Relaxed structures: HfRu on amorphous HfSiO4

The learned potential PET-MAD made the oxide and the electrode by melting and quenching. DFT then relaxed the atoms toward forces of 0.1 eV/Å.

A periodic stack of oxide and electrode (Hf53O76Ru33Si19), relaxed in r2SCAN:
181
Lattice="10.5 0 0 0 10.5 0 0 0 25.9655" pbc="T T T"
Si 6.68 4.394 0.018
Si 3.477 4.415 0.116
O 2.624 8.558 0.087
Si 2.494 10.175 0.198
O 2.976 5.951 0.334
O 7.006 5.981 0.255
O 10.339 6.217 0.593
Si 9.925 0.122 0.822
O 6.462 0.337 0.924
O 4.951 7.524 0.892
O 1.113 0.155 1.035
O 3.71 0.283 1.047
Si 3.334 7.389 0.99
O 7.395 3.551 1.184
O 9.283 9.28 1.404
O 3.121 3.637 1.494
O 9.597 1.373 1.807
Si 5.111 0.417 1.863
O 0.242 3.585 2.02
Hf 7.419 9.141 2.085
Hf 0.181 5.482 2.386
O 2.755 7.528 2.471
Hf 8.654 3.192 2.635
O 5.025 1.751 2.725
O 5.319 9.626 2.886
Hf 0.904 1.592 2.968
Si 3.065 3.962 3.06
O 8.991 5.055 3.197
O 2.029 5.165 3.346
O 7.56 7.626 3.327
O 7.905 10.431 3.477
O 2.567 2.562 3.739
O 4.442 4.264 3.877
O 7.356 2.486 4.02
O 1.058 0.122 4.155
O 10.083 2.387 4.266
Hf 2.729 6.911 4.397
O 4.793 7.178 4.527
Si 7.475 0.967 4.606
Hf 4.662 2.167 4.62
O 0.747 6.883 4.859
Si 7.656 7.556 4.92
Hf 4.808 9.3 4.991
O 5.979 0.647 5.159
O 2.847 8.732 5.207
O 3.565 0.626 5.262
O 7.272 6.047 5.487
Hf 5.228 5.457 5.624
O 9.061 7.984 5.581
O 6.705 8.688 5.634
Si 9.724 2.04 5.838
O 8.511 0.95 5.852
Hf 1.84 10.373 6.007
O 3.225 5.698 6.053
O 5.338 3.388 6.154
Si 10.459 7.432 6.155
O 9.195 3.411 6.482
O 0.483 1.348 6.575
O 0.76 8.638 6.935
Hf 8.286 5.008 7.124
O 10.056 6.187 7.192
Hf 6.597 8.958 7.745
Ru 4.088 8.87 7.86
Hf 3.417 5.969 8.106
Hf 5.329 3.135 8.218
Ru 5.896 6.31 8.236
Ru 3.129 1.021 8.603
Ru 0.589 1.153 8.806
Hf 1.374 9.158 9.015
Ru 5.46 0.36 9.196
Hf 0.117 5.522 9.192
Hf 8.033 1.78 9.402
Ru 7.735 4.405 9.543
Ru 8.552 9.634 9.457
Ru 3.161 3.557 9.559
Hf 7.704 7.245 10.165
Ru 10.268 2.956 10.338
Hf 4.472 8.237 10.304
Ru 2.321 6.506 10.379
Hf 5.238 5.158 10.599
Ru 10.317 7.582 10.7
Ru 5.777 2.404 10.906
Hf 2.93 1.02 11.064
Hf 10.195 0.176 11.192
Hf 6.842 10.232 11.444
Hf 1.623 4.292 11.622
Ru 2.238 8.907 11.739
Hf 9.046 5.06 11.787
Ru 8.188 2.691 12.285
Ru 3.927 3.546 12.424
Ru 6.194 7.445 12.373
Ru 8.797 8.834 12.561
Ru 0.453 2.173 12.922
Hf 3.666 6.222 13.034
Hf 0.479 7.298 13.199
Hf 4.307 9.161 13.407
Hf 5.488 1.769 13.536
Hf 6.531 4.759 13.638
Hf 1.42 10.287 13.787
Hf 8.877 0.709 14.098
Ru 1.531 5.099 14.25
Ru 6.536 9.99 14.273
Hf 9.697 3.789 14.588
Hf 2.314 2.647 14.701
Hf 7.794 7.658 14.733
Ru 2.523 7.848 14.952
Ru 4.542 3.821 15.153
Ru 5.32 6.64 15.157
Ru 7.326 2.682 15.31
Ru 3.575 0.338 15.383
Ru 10.13 8.897 15.389
Ru 0.456 1.09 16.003
Ru 8.283 5.395 16.159
Hf 0.07 6.57 16.317
Hf 3.035 5.528 16.517
Hf 5.236 8.78 16.586
Ru 7.647 0.214 16.668
Hf 5.34 1.738 16.881
Hf 2.078 9.346 16.923
Ru 0.769 4 16.998
Hf 6.012 4.909 17.197
Ru 7.732 8.008 17.334
Hf 8.991 2.542 17.436
Hf 2.171 1.925 17.881
Hf 9.732 9.883 17.913
Ru 4.063 3.696 18.172
Ru 4.066 10.4 18.292
Si 8.417 5.532 18.544
Hf 6.719 10.084 18.891
O 8.794 3.909 19.05
O 9.702 1.217 19.197
O 6.811 5.487 19.158
O 0.01 8.583 19.228
Hf 0.224 3.99 19.695
O 9.677 6.021 19.7
O 1.719 2.33 19.88
O 4.024 3.672 20.332
Si 10.143 7.499 20.346
O 7.635 0.761 20.661
Si 9.262 1.256 20.758
Hf 5.833 4.716 20.795
Si 2.746 2.944 21.018
O 0.985 7.155 21.175
O 9.419 2.786 21.311
O 8.951 7.998 21.311
O 6.402 2.903 21.52
O 1.652 4.105 21.528
O 5.27 0.406 21.635
O 9.957 0.231 21.752
Si 6.561 1.324 21.826
O 7.468 5.121 21.863
O 4.713 5.94 21.929
O 6.474 7.862 22.039
O 3.093 1.998 22.276
O 1.9 9.828 22.387
Si 7.995 8.017 22.622
Si 5.155 7.259 22.744
O 3.903 8.333 22.732
Hf 1.872 7.788 22.772
Hf 3.718 0.118 22.949
Hf 8.173 3.667 22.89
O 7.366 1.478 23.255
O 7.974 9.446 23.366
Hf 0.306 0.111 23.518
Hf 1.248 3.842 23.515
O 0.476 2.056 23.665
O 8.446 6.949 23.739
O 9.864 4.584 23.763
O 1.462 6.054 23.77
O 0.36 8.409 23.979
O 5.46 6.985 24.314
O 5.201 10.437 24.304
O 7.22 3.899 24.566
Hf 10.158 6.52 24.626
O 2.337 0.237 24.668
Hf 7.069 10.465 24.79
O 2.669 3.755 24.876
O 9.456 0.297 25.249
Si 6.129 7.253 25.754
O 5.065 4.285 25.934
O 7.051 8.581 25.893

A periodic stack of oxide and electrode (Hf53O76Ru33Si19), relaxed in r2SCAN:
181
Lattice="10.5 0 0 0 10.5 0 0 0 26.1726" pbc="T T T"
Si 9.312 7.164 0.004
O 6.104 1.669 0.209
O 5.664 7.353 0.213
O 4.117 0.279 0.274
O 8.956 8.735 0.308
O 1.88 9.198 0.329
Hf 5.474 3.642 0.415
O 8.89 1.053 0.73
O 6.463 9.753 0.761
O 4.213 5.365 1.04
Hf 2.346 1.011 1.071
O 2.013 6.78 1.079
Si 5.491 0.508 1.163
O 3.229 2.733 1.303
O 0.528 4.235 1.496
Si 5.991 8.331 1.481
O 9.335 6.599 1.551
Hf 2.378 4.545 1.752
O 0.624 1.133 2.154
Si 9.47 1.289 2.215
O 4.581 8.649 2.237
Hf 2.411 8.289 2.297
O 5.758 3.687 2.382
O 7.138 8.02 2.526
Hf 9.406 4.692 2.576
O 5.345 0.749 2.708
O 9.052 2.721 2.788
O 2.737 10.368 2.775
Hf 9.079 8.434 2.906
O 0.655 8.784 3.032
O 9.148 10.483 3.173
O 7.652 5.171 3.384
O 2.427 4.112 3.694
Si 6.239 4.5 3.696
O 2.997 7.164 3.76
O 10.375 5.487 4.076
O 5.202 5.706 4.09
Hf 4.495 9.978 4.053
Hf 1.079 0.106 4.156
O 1.091 2.001 4.723
Si 4.22 6.802 4.755
O 9.176 8.06 4.781
Si 1.997 3.312 5.033
O 5.041 8.233 5.043
O 6.448 3.579 5.08
O 2.85 10.296 5.216
O 5.631 0.378 5.375
Si 0.089 5.552 5.659
O 3.319 2.826 5.856
O 0.48 9.645 5.88
O 1.074 4.28 6.046
O 3.54 6.233 6.097
Hf 5.192 2.223 6.222
O 0.646 6.989 6.257
Si 9.877 8.421 6.262
O 9.215 5.332 6.511
Hf 7.323 4.561 6.846
Hf 5.992 9.234 6.905
O 5.293 4.143 7.303
Hf 2.307 10.143 7.277
Hf 4.537 6.026 7.804
Ru 8.273 8.409 7.949
Ru 2.803 2.073 8.012
Hf 1.809 7.162 8.209
Hf 0.182 2.793 8.291
Ru 5.603 0.902 8.382
Ru 4.12 8.692 8.635
Ru 8.1 3.011 8.694
Hf 9.272 5.707 8.789
Hf 8.437 0.308 8.899
Ru 6.623 6.726 8.884
Ru 0.762 0.537 9.233
Ru 10.308 8.368 9.187
Hf 5.592 3.447 9.335
Ru 6.473 9.399 9.93
Hf 3.656 0.641 10.038
Hf 2.615 3.875 10.042
Ru 3.434 6.354 10.23
Ru 10.448 4.167 10.637
Ru 7.439 4.996 10.644
Ru 2.015 8.971 10.563
Ru 6.242 1.444 10.963
Hf 8.183 7.637 10.981
Hf 0.863 6.603 11.135
Ru 9.846 10.01 11.27
Hf 8.536 2.54 11.358
Hf 4.648 8.469 11.439
Hf 1.032 1.653 11.458
Ru 4.052 2.618 11.918
Hf 5.116 5.135 12.154
Hf 7.469 10.168 12.377
Ru 2.283 4.644 12.637
Ru 3.178 10.487 12.646
Ru 2.793 7.431 12.948
Hf 8.298 5.371 13.175
Hf 0.9 9.326 13.262
Ru 7.031 3.174 13.394
Ru 10.364 3.638 13.453
Ru 9.059 8.094 13.482
Hf 5.325 1.209 13.881
Hf 9.603 1.27 14.198
Hf 0.586 6.2 14.184
Hf 2.22 2.203 14.257
Ru 4.443 3.599 14.463
Hf 6.73 7.759 14.795
Hf 3.816 9.2 14.784
Hf 3.724 6.028 15.023
Ru 7.453 10.29 14.976
Ru 6.429 5.08 15.455
Ru 1.245 0.129 15.663
Ru 1.7 4.31 15.809
Hf 9.034 3.808 15.863
Ru 6.603 2.267 15.968
Ru 9.101 6.471 16.001
Ru 1.698 7.695 15.97
Hf 9.69 9.059 16.094
Ru 3.803 1.226 16.632
Ru 9.036 1.232 16.691
Ru 4.859 7.726 16.726
Hf 5.906 10.257 16.941
Hf 4.636 3.732 17.099
Hf 1.093 2.186 17.26
Hf 0.769 5.917 17.516
Hf 7.131 6.313 17.483
Hf 2.813 9.397 17.647
Si 3.512 1.814 18.799
O 4.296 3.364 19.195
O 1.907 2.059 19.372
O 3.221 9.089 19.7
O 4.231 1.126 20.181
O 1.694 6.892 20.397
Si 3.094 7.719 20.521
O 4.408 6.763 20.6
O 1.212 4.444 20.945
O 6.958 3.071 20.954
Hf 5.033 2.934 21.054
Hf 1.322 2.471 21.333
O 9.906 2.256 21.471
Si 1.114 5.882 21.593
Hf 3.986 10.364 21.746
O 6.821 6.215 21.822
O 7.874 0.267 21.935
Si 5.241 6.245 21.936
O 5.661 9.295 21.86
O 2.979 8.422 22.028
O 1.774 0.511 22.132
O 3.245 2.816 22.112
Hf 8.152 2.193 22.207
O 4.751 4.698 22.18
O 10.177 6.299 22.155
O 5.324 1.381 22.536
Si 7.079 9.557 22.626
O 2.264 6.028 22.867
O 8.033 8.3 22.912
Hf 8.403 6.346 23.058
O 4.64 7.08 23.215
O 1.294 3.206 23.436
O 8.252 4.193 23.424
Si 3.037 7.442 23.414
Hf 3.33 4.052 23.697
O 3.619 10.365 23.831
Hf 1.454 10.436 23.977
O 1.82 8.381 24.125
O 6.716 10.075 24.207
O 10.039 10.326 24.308
O 7.983 1.904 24.351
Hf 5.138 0.931 24.501
O 4.378 2.747 24.794
Si 8.359 3.433 24.877
O 5.001 5.099 24.929
Si 0.967 3.157 25.022
O 8.377 6.474 25.064
O 3.235 7.016 25.175
O 1.444 1.565 25.423
O 9.921 3.422 25.354
Hf 8.441 10.398 25.422
O 2.109 4.221 25.497
O 0.279 7.068 25.486
Si 1.727 7.699 25.807
Si 4.562 6.279 25.917
O 7.374 3.961 26.041

A periodic stack of oxide and electrode (Hf53O76Ru33Si19), relaxed in r2SCAN:
181
Lattice="10.5 0 0 0 10.5 0 0 0 26.855" pbc="T T T"
O 9.916 3.436 0.05
Hf 2.332 8.998 0.16
O 4.372 9.778 0.301
O 2.471 2.923 0.415
Si 9.445 8.748 0.393
O 6.151 7.643 0.6
Hf 8.134 4.033 0.669
O 9.117 10.337 0.67
Hf 0.785 4.244 1.144
O 1.939 0.077 1.207
O 4.832 1.592 1.201
O 3.256 7.691 1.448
O 7.782 2.058 1.693
O 9.189 7.832 1.679
Si 8.225 0.474 1.845
Hf 2.755 1.672 1.923
O 6.318 4.282 2.004
O 9.438 4.913 1.983
Hf 5.395 8.828 1.993
O 6.821 10.254 2.243
O 1.281 6.054 2.436
O 1.061 2.669 2.56
Hf 5.937 2.394 2.785
Si 2.629 6.949 2.776
O 9.236 0.358 3.166
O 3.953 2.85 3.222
Hf 9.73 6.533 3.15
O 4.15 9.632 3.345
O 3.865 6.094 3.396
O 6.092 7.644 3.458
Hf 5.872 5.576 3.617
O 2.019 8.23 3.68
O 7.864 6.124 3.947
O 2.307 0.654 4.03
Hf 0.4 1.882 4.339
O 9.352 8.298 4.311
Si 2.829 9.552 4.261
O 6.648 3.651 4.4
O 5.507 1.308 4.489
O 9.247 2.889 4.509
Si 9.289 9.904 4.524
O 10.28 5.736 4.938
Hf 3.691 2.18 5.15
Hf 7.377 7.767 5.165
O 7.827 9.866 5.222
O 10.458 0.159 5.305
O 1.718 2.888 5.435
Si 7.903 3.182 5.351
O 5.732 6.154 5.694
O 3.055 9.297 5.864
O 4.131 3.87 6.041
O 5.792 8.802 5.961
Hf 6.192 0.291 6.147
O 7.517 1.887 6.209
O 2.548 6.469 6.171
O 8.21 4.426 6.341
Si 9.431 5.536 6.281
Hf 4.25 7.545 6.45
Hf 2.172 4.62 6.596
O 4.215 0.997 6.754
O 8.532 6.859 6.756
O 0.108 4.924 7.245
Hf 5.553 4.922 7.53
Hf 2.746 9.819 8.111
Ru 2.174 7.274 8.263
Ru 7.108 1.351 8.381
Hf 4.591 1.944 8.574
Ru 3.306 4.381 8.926
Hf 7.755 6.956 8.913
Ru 4.777 7.003 9.038
Ru 1.728 1.848 9.158
Ru 7.674 3.947 9.204
Hf 0.234 4.328 9.219
Hf 9.53 1.441 9.43
Hf 0.224 8.334 9.552
Hf 5.783 9.477 9.587
Ru 8.315 9.499 9.71
Hf 5.642 5.059 10.677
Hf 2.313 6.044 10.694
Ru 2.602 8.702 10.651
Ru 4.048 0.514 10.848
Hf 6.597 1.775 10.929
Ru 9.821 6.176 10.887
Hf 3.217 2.99 11.11
Hf 1.226 0.407 11.311
Ru 7.137 7.178 11.43
Hf 8.575 4.024 11.6
Ru 0.676 3.206 11.65
Ru 9.027 1.209 11.909
Hf 4.448 7.878 12.217
Hf 9.03 8.917 12.22
Ru 6.665 9.884 12.16
Ru 5.319 3.1 12.857
Hf 1.224 7.856 12.93
Ru 3.18 4.941 13.055
Ru 5.769 5.811 13.225
Ru 8.693 6.452 13.533
Ru 2.753 9.744 13.452
Hf 4.828 0.579 13.601
Hf 0.415 5.003 13.609
Ru 0.25 0.028 13.811
Hf 1.966 2.188 13.8
Ru 9.824 2.669 14.22
Hf 7.951 0.645 14.291
Hf 7.459 4.075 14.347
Hf 6.664 8.147 14.334
Ru 9.444 8.596 14.881
Hf 3.261 6.597 15.159
Hf 4.51 3.555 15.273
Ru 1.484 8.878 15.662
Ru 4.39 9.024 15.655
Ru 0.247 6.443 15.772
Ru 1.798 3.882 15.896
Ru 2.863 0.935 15.951
Ru 7.984 6.655 16.201
Hf 0.098 0.806 16.277
Ru 7.791 2.213 16.461
Hf 9.671 4.04 16.518
Ru 7.601 9.624 16.591
Ru 6.626 4.712 16.722
Hf 5.419 0.728 16.841
Ru 4.202 5.194 17.291
Hf 5.751 7.645 17.3
Hf 9.699 8.214 17.416
Hf 2.724 9.489 17.63
Hf 1.758 5.78 17.745
Hf 3.166 2.749 17.97
Ru 5.8 2.852 18.163
Hf 8.066 0.615 18.489
O 0.961 4.896 19.838
O 3.155 3.29 20.09
O 9.326 6.755 20.201
O 8.004 9.678 20.296
O 8.984 4.048 20.386
Si 9.979 5.309 20.549
Hf 5.115 2.387 20.567
Si 2.172 4.305 20.905
O 8.39 1.583 21.14
O 5.906 0.628 21.226
O 6.546 3.491 21.336
Si 7.456 0.264 21.441
Si 8.114 3.177 21.462
O 2.853 5.666 21.454
Hf 8.405 8.012 21.564
O 1.675 3.37 22.12
O 10.45 5.337 22.072
O 6.795 7.124 22.231
O 2.897 8.224 22.305
Si 2.915 6.673 22.74
O 7.942 9.815 22.709
O 4.229 2.996 22.927
O 2.537 1.016 22.958
O 8.616 3.485 22.971
O 9.744 7.644 22.957
Si 2.633 2.603 23.2
Si 10.47 6.251 23.396
O 4.397 6.38 23.41
Si 6.012 6.5 23.525
Hf 3.347 9.777 23.461
O 1.582 6.395 23.698
O 6.732 1.456 23.825
O 6.668 4.996 23.767
O 5.239 9.572 23.851
Si 8.193 4.398 24.241
O 9.423 5.471 24.42
Hf 5.541 2.96 24.494
Hf 6.915 10.177 24.514
O 2.177 3.158 24.646
O 6.454 7.335 24.84
O 2.585 9.253 25.09
O 4.508 1.461 25.427
O 7.567 3.492 25.457
O 4.375 4.136 25.683
Si 2.801 3.907 25.964
O 8.317 8.4 26.064
Si 7.172 7.216 26.319
O 6.619 0.325 26.386
O 1.863 5.115 26.505
O 7.806 5.793 26.644
Si 5.077 0.665 26.711
O 0.436 8.519 26.731
